Relaxed structures: R-3 CaPtF6(11-20) on P42/mnm SnO2(101)

2 cells of CaPtF6(11-20) on 3 of SnO2(101), with [2-201] along [1-1-1]; the film is strained by −2.1% and −4.6% in the plane and +4.0% along its normal. The learned potential PET-MAD placed the film on the substrate, for up to three pairs of terminations. DFT then relaxed up to 6 Å on each side of the interface, with the rest of the substrate held and the rest of the film rigid, and the same atoms of each slab alone.

The interface (16 Ca, 96 F, 84 O, 16 Pt and 42 Sn atoms), relaxed in r2SCAN+rVV10:
254
Lattice="4.7519 5.7317 0 -9.5039 5.7317 0 0 0 53.76" pbc="T T F"
O -3.258 3.852 7.167
O 1.494 3.851 7.167
O -8.627 6.72 7.169
O -3.876 6.72 7.169
O 0.876 6.72 7.169
O -3.258 9.583 7.167
Sn -2.557 2.227 8.041
Sn -4.57 5.092 8.042
Sn 0.182 5.092 8.042
Sn -7.309 7.959 8.041
Sn -2.557 7.959 8.041
Sn -4.57 10.824 8.042
O -0.912 3.379 8.742
O -6.218 6.245 8.739
O -1.466 6.245 8.739
O 3.286 6.245 8.739
O -5.663 9.11 8.742
O -0.912 9.11 8.742
O -3.297 2.027 9.922
O 1.455 2.027 9.922
O -3.832 4.892 9.924
O 0.92 4.892 9.924
O -3.297 7.759 9.922
O -3.832 10.623 9.924
Sn -4.784 3.222 10.649
Sn -0.032 3.222 10.649
Sn -7.097 6.088 10.648
Sn -2.345 6.088 10.648
Sn 2.407 6.088 10.648
Sn -4.784 8.953 10.649
O -0.927 1.568 11.469
O -6.204 4.433 11.467
O -1.452 4.433 11.467
O 3.3 4.433 11.467
O -5.679 7.3 11.469
O -0.927 7.299 11.469
O -3.828 3.098 12.497
O 0.923 3.098 12.497
O -8.052 5.964 12.497
O -3.3 5.964 12.497
O 1.452 5.964 12.497
O -3.828 8.829 12.497
Sn 0 1.436 13.309
Sn -7.128 4.302 13.309
Sn -2.376 4.302 13.309
Sn 2.376 4.302 13.309
Sn -4.752 7.168 13.309
Sn 0 7.168 13.309
O -1.452 2.64 14.121
O -5.676 5.506 14.121
O -0.923 5.506 14.121
O 3.828 5.506 14.121
O -6.204 8.372 14.121
O -1.452 8.372 14.121
O 0.923 1.306 15.154
O -3.3 4.172 15.154
O 1.452 4.172 15.154
O -3.828 7.037 15.154
O 0.924 7.037 15.154
O -3.3 9.903 15.154
Sn -2.376 2.51 15.966
Sn -4.752 5.376 15.966
Sn 0 5.376 15.966
Sn -7.128 8.242 15.966
Sn -2.376 8.242 15.966
Sn -4.752 11.107 15.966
O -5.676 3.714 16.778
O -0.923 3.714 16.778
O -6.204 6.58 16.778
O -1.452 6.58 16.778
O 3.3 6.58 16.778
O -5.676 9.446 16.778
O -3.3 2.38 17.811
O 1.452 2.38 17.811
O -8.58 5.246 17.811
O -3.828 5.246 17.811
O 0.924 5.246 17.811
O -3.3 8.111 17.811
Sn -4.752 3.584 18.623
Sn 0 3.584 18.623
Sn -7.128 6.45 18.623
Sn -2.376 6.45 18.623
Sn 2.376 6.45 18.623
Sn -4.752 9.316 18.623
O -0.923 1.922 19.435
O -6.204 4.788 19.435
O -1.452 4.788 19.435
O 3.3 4.788 19.435
O -5.676 7.654 19.435
O -0.923 7.654 19.435
O 0.925 3.447 20.468
O -3.829 3.465 20.477
O -8.055 6.321 20.464
O -3.293 6.315 20.468
O 1.45 6.339 20.462
O -3.827 9.182 20.453
Sn 0.015 1.778 21.287
Sn -7.181 4.657 21.288
Sn -2.373 4.661 21.28
Sn 2.339 4.684 21.263
Sn -4.711 7.527 21.266
Sn 0.006 7.534 21.286
O -1.428 3.005 22.043
O 3.872 5.806 22.009
O -5.719 5.889 22.019
O -6.183 8.748 21.996
O -1.484 8.727 22.024
O -0.905 5.849 22.051
O 0.928 1.617 23.179
O -3.244 4.531 23.182
O 1.436 4.512 23.152
O -3.827 7.353 23.164
O 0.879 7.419 23.161
O -3.344 10.206 23.19
Sn -4.884 5.648 23.831
Sn -7.026 8.523 23.79
Sn -2.252 2.819 23.898
Sn 4.57 5.597 23.938
Sn -0.099 5.719 23.945
Sn -2.217 8.523 23.93
O -1.575 1.111 24.541
O -5.647 4.083 24.681
O -0.864 4.059 24.848
O -1.488 6.892 24.769
O -6.072 7.04 24.759
O -5.804 9.722 24.858
F -8.562 6.027 25.747
F -3.339 2.97 25.763
F -3.244 8.941 25.869
F 0.986 5.809 26.054
Ca -5.501 7.994 26.743
F -6.068 5.535 26.849
F -1.1 1.639 26.894
Ca -0.722 4.086 27.147
Pt -7.831 4.798 27.098
Pt 1.718 7.34 27.151
F -4.892 10.03 27.69
F 2.182 3.278 27.807
F -0.119 7.507 27.754
F -2.092 5.763 27.86
F -2.519 3.064 28.281
F -7.936 6.17 28.412
F -2.412 9.291 28.387
F 2.151 6.086 28.526
F -4.226 7.322 28.501
F -4.421 4.764 28.65
F 0.058 2.332 28.949
F 0.267 4.7 29.141
Pt -3.178 5.983 29.456
Ca 4.184 6.009 29.485
Ca -0.638 8.801 29.62
Pt 1.541 3.327 29.669
F -6.749 7.652 30.246
F -1.964 7.214 30.327
F 2.954 4.418 30.414
F -2.155 4.65 30.423
F -1.888 1.873 30.716
F -6.655 4.752 30.708
F -4.268 6.125 31.045
F 0.56 6.269 31.274
F -4.148 9.097 31.271
F 0.795 3.263 31.437
F -8.968 6.048 31.446
F -4.237 3.193 31.513
Ca -0.715 4.677 32.232
Ca -5.467 7.543 32.232
Pt 1.661 7.542 32.231
Pt -3.091 10.407 32.231
F 2.815 6.168 32.973
F -1.937 9.034 32.973
F -2.008 3.118 33.17
F -6.76 5.984 33.17
F 2.777 3.375 33.278
F -1.975 6.24 33.278
F 0.547 7.408 33.819
F -4.205 10.274 33.819
F 0.579 1.935 33.926
F -4.173 4.801 33.926
F 0.51 4.619 34.124
F -4.242 7.485 34.124
Pt 1.661 3.243 34.865
Pt -3.091 6.109 34.865
Ca 4.037 6.11 34.866
Ca -0.715 8.976 34.866
F -1.937 4.735 35.607
F -6.689 7.601 35.607
F 2.744 4.551 35.804
F -2.008 7.417 35.804
F -1.975 1.942 35.913
F -6.727 4.808 35.913
F 0.546 3.11 36.453
F -4.205 5.976 36.453
F 0.579 6.234 36.561
F -4.173 9.1 36.561
F -4.242 3.186 36.758
F -8.994 6.052 36.758
Ca -0.715 4.677 37.501
Ca -5.467 7.543 37.501
Pt 1.661 7.542 37.5
Pt -3.091 10.407 37.5
F 2.815 6.168 38.242
F -1.937 9.034 38.242
F -2.008 3.118 38.439
F -6.76 5.984 38.439
F 2.777 3.375 38.547
F -1.975 6.24 38.547
F 0.547 7.408 39.088
F -4.205 10.274 39.088
F 0.579 1.935 39.195
F -4.173 4.801 39.195
F 0.51 4.619 39.393
F -4.242 7.485 39.393
Pt 1.661 3.243 40.134
Pt -3.091 6.109 40.134
Ca 4.037 6.11 40.135
Ca -0.715 8.976 40.135
F -1.937 4.735 40.876
F -6.689 7.601 40.876
F 2.72 4.563 41.073
F -2.032 7.429 41.073
F -2.029 1.824 41.257
F -6.781 4.69 41.257
F 0.524 3.12 41.699
F -4.228 5.986 41.699
F 0.429 6.307 41.923
F -4.323 9.173 41.923
F -4.19 3.182 42.03
F -8.942 6.048 42.03
Ca -0.771 4.635 42.796
Ca -5.522 7.501 42.796
Pt 1.626 7.511 42.843
Pt -3.126 10.377 42.843
F 2.696 6.089 43.618
F -2.056 8.955 43.618
F -1.868 2.927 43.77
F -6.62 5.793 43.77
F -1.814 6.272 43.974
F -6.566 9.138 43.974
F 0.729 1.714 44.237
F -4.023 4.58 44.237
F 0.568 7.514 44.491
F -4.184 10.38 44.491
F 0.521 4.464 44.572
F -4.231 7.329 44.572
Pt 1.617 3.029 45.344
Pt -3.135 5.895 45.344
Ca 3.977 6.195 45.407
Ca -0.775 9.061 45.407
F -2.06 4.51 46.09
F -6.812 7.376 46.09
F 2.591 4.455 46.321
F -2.161 7.321 46.321
F 0.196 2.41 46.562
F -4.556 5.276 46.562

The strained slab of R-3 CaPtF6(11-20) alone (16 Ca, 96 F and 16 Pt atoms), relaxed in r2SCAN+rVV10:
128
Lattice="4.7519 5.7317 0 -9.5039 5.7317 0 0 0 34.56" pbc="T T F"
F -1.627 2.627 6.92
F -6.38 5.494 6.92
F 0.733 6.319 7.194
F -4.019 9.185 7.192
F -4.106 3.415 7.436
F -8.858 6.281 7.437
Ca -0.669 4.585 8.044
Ca -5.421 7.451 8.044
Pt -3.031 2.012 8.157
Pt -7.784 4.877 8.156
F 2.817 6.298 8.903
F -1.935 9.164 8.902
F -1.998 6.136 8.976
F -6.75 9.002 8.976
F -2.122 3.333 9.246
F -6.875 6.199 9.245
F 0.414 7.363 9.542
F -4.338 10.229 9.542
F 0.458 2.117 9.706
F -4.294 4.983 9.706
F 0.615 4.678 9.838
F -4.137 7.544 9.837
Pt 1.701 3.28 10.623
Pt -3.051 6.145 10.623
Ca -0.64 0.412 10.665
Ca -5.392 3.278 10.665
F -1.971 4.76 11.438
F -6.723 7.626 11.438
F 2.887 4.498 11.542
F -1.865 7.363 11.542
F -1.944 1.923 11.772
F -6.696 4.789 11.772
F 0.611 3.236 12.215
F -4.141 6.102 12.215
F 0.598 6.22 12.394
F -4.154 9.086 12.394
F -4.212 3.191 12.586
F -8.964 6.057 12.586
Ca -0.711 4.669 13.331
Ca -5.463 7.535 13.331
Pt 1.665 7.534 13.331
Pt -3.087 10.399 13.331
F 2.818 6.16 14.072
F -1.934 9.026 14.072
F -2.004 3.11 14.269
F -6.756 5.976 14.269
F 2.78 3.367 14.378
F -1.972 6.232 14.378
F 0.55 7.4 14.918
F -4.202 10.266 14.918
F 0.583 1.927 15.026
F -4.169 4.793 15.026
F 0.514 4.611 15.224
F -4.238 7.477 15.224
Pt 1.665 3.235 15.965
Pt -3.087 6.101 15.965
Ca 4.041 6.102 15.966
Ca -0.711 8.968 15.966
F -1.934 4.727 16.707
F -6.686 7.593 16.707
F 2.748 4.543 16.904
F -2.004 7.409 16.904
F -1.972 1.934 17.012
F -6.724 4.8 17.012
F 0.55 3.102 17.553
F -4.202 5.968 17.553
F 0.583 6.226 17.66
F -4.169 9.091 17.66
F -4.238 3.178 17.858
F -8.99 6.044 17.858
Ca -0.711 4.669 18.6
Ca -5.463 7.535 18.6
Pt 1.665 7.534 18.599
Pt -3.087 10.399 18.599
F 2.818 6.16 19.341
F -1.934 9.026 19.341
F -2.004 3.11 19.538
F -6.756 5.976 19.538
F 2.78 3.367 19.647
F -1.972 6.232 19.647
F 0.55 7.4 20.187
F -4.202 10.266 20.187
F 0.583 1.927 20.295
F -4.169 4.793 20.295
F 0.514 4.611 20.492
F -4.238 7.477 20.492
Pt 1.665 3.235 21.234
Pt -3.087 6.101 21.234
Ca 4.041 6.102 21.235
Ca -0.711 8.968 21.235
F -1.934 4.727 21.976
F -6.686 7.593 21.976
F 2.723 4.555 22.173
F -2.029 7.421 22.173
F -2.026 1.816 22.357
F -6.777 4.682 22.357
F 0.527 3.112 22.798
F -4.224 5.978 22.798
F 0.433 6.299 23.022
F -4.319 9.165 23.022
F -4.187 3.174 23.13
F -8.938 6.04 23.13
Ca -0.767 4.627 23.895
Ca -5.519 7.493 23.895
Pt 1.629 7.503 23.942
Pt -3.123 10.369 23.942
F 2.699 6.081 24.718
F -2.052 8.947 24.718
F -1.864 2.919 24.869
F -6.616 5.785 24.869
F -1.81 6.264 25.073
F -6.562 9.13 25.073
F 0.732 1.706 25.337
F -4.02 4.572 25.337
F 0.571 7.506 25.59
F -4.181 10.372 25.59
F 0.525 4.456 25.671
F -4.227 7.321 25.671
Pt 1.621 3.021 26.444
Pt -3.131 5.887 26.444
Ca 3.981 6.187 26.507
Ca -0.771 9.053 26.507
F -2.056 4.502 27.189
F -6.808 7.368 27.189
F 2.595 4.447 27.421
F -2.158 7.313 27.421
F 0.2 2.402 27.662
F -4.552 5.268 27.662
